Relaxed surfaces of CaTi2N3 (P-3m1)

Miller indices refer to the conventional cell with roughly a = 3.1 Å, c = 7.9 Å. A slab's termination, or an adsorbate's site, needn't be the most stable one. Unless it was free, the lattice is the bulk crystal's, which may come from another functional.

A (01-12) slab (5 Ca, 15 N and 10 Ti atoms), relaxed in r2SCAN+rVV10:
30
Lattice="3.0618 0 0 0 9.5074 0 0 0 24.1533" pbc="T T F"
N 1.531 1.897 7.533
Ca 0 9.429 7.458
Ti 0 3.197 7.79
N 1.531 4.766 7.753
N 1.531 7.599 7.777
Ti 0 6.238 7.93
N 0 3.275 9.718
Ca 1.531 1.403 9.866
Ti 1.531 4.714 9.911
N 0 6.221 9.885
Ti 1.531 7.783 9.941
N 0 9.135 9.952
N 1.531 4.776 11.934
Ti 0 6.216 12.022
Ca 0 2.958 12.077
N 1.531 7.712 12.077
Ti 0 9.207 12.131
N 1.531 1.14 12.219
Ti 1.531 1.202 14.242
N 0 6.289 14.201
Ti 1.531 7.64 14.213
Ca 1.531 4.513 14.287
N 0 9.202 14.268
N 0 2.641 14.435
Ti 0 9.186 16.224
N 1.531 1.15 16.4
Ti 0 2.719 16.364
N 1.531 7.825 16.376
N 1.531 4.02 16.62
Ca 0 5.995 16.695

A (01-12) slab with Ca2 beyond the crystal's formula (12 Ca, 30 N and 20 Ti atoms), relaxed in r2SCAN+rVV10:
62
Lattice="3.0618 0 0 0 19.0149 0 0 0 26.3541" pbc="T T F"
Ca 0 0.172 7.217
Ca 0 9.08 7.346
N 1.531 1.858 7.488
Ti 0 3.226 7.813
N 1.531 4.693 7.76
N 1.531 7.495 7.763
Ti 0 6.114 7.953
N 0 3.232 9.729
Ca 1.531 11.038 9.697
Ca 1.531 1.322 9.831
N 0 12.925 9.791
N 0 18.54 9.806
Ti 1.531 4.688 9.937
N 0 6.189 9.912
Ti 1.531 7.761 9.91
N 0 9.147 9.888
Ti 1.531 14.2 10.019
N 0 15.746 9.973
Ti 1.531 17.193 10.09
N 1.531 4.767 11.948
N 1.531 14.279 11.946
Ti 0 6.213 12.011
Ca 0 2.932 12.062
N 1.531 7.719 12.08
Ti 0 9.236 12.087
Ca 0 12.398 12.099
Ti 0 15.722 12.123
N 1.531 17.21 12.073
N 1.531 1.12 12.189
N 1.531 10.603 12.16
Ti 0 18.715 12.169
Ti 1.531 1.181 14.231
N 0 6.3 14.194
N 0 15.783 14.165
Ti 1.531 17.203 14.185
Ca 1.531 4.504 14.255
Ti 1.531 7.667 14.268
N 0 9.183 14.275
Ti 1.531 10.69 14.343
Ca 1.531 13.971 14.292
N 0 18.707 14.281
N 0 2.624 14.409
N 0 12.136 14.406
Ti 0 2.703 16.335
Ti 0 18.724 16.265
N 1.531 1.156 16.381
Ti 0 9.141 16.444
N 1.531 10.713 16.442
Ti 0 12.214 16.417
N 1.531 7.756 16.467
Ca 0 15.581 16.524
N 1.531 17.378 16.548
N 1.531 3.978 16.563
N 1.531 13.671 16.626
Ca 0 5.865 16.658
Ti 1.531 10.789 18.401
Ti 1.531 13.677 18.542
N 0 9.408 18.591
N 0 12.209 18.594
N 0 15.045 18.866
Ca 1.531 7.823 19.008
Ca 1.531 16.73 19.137
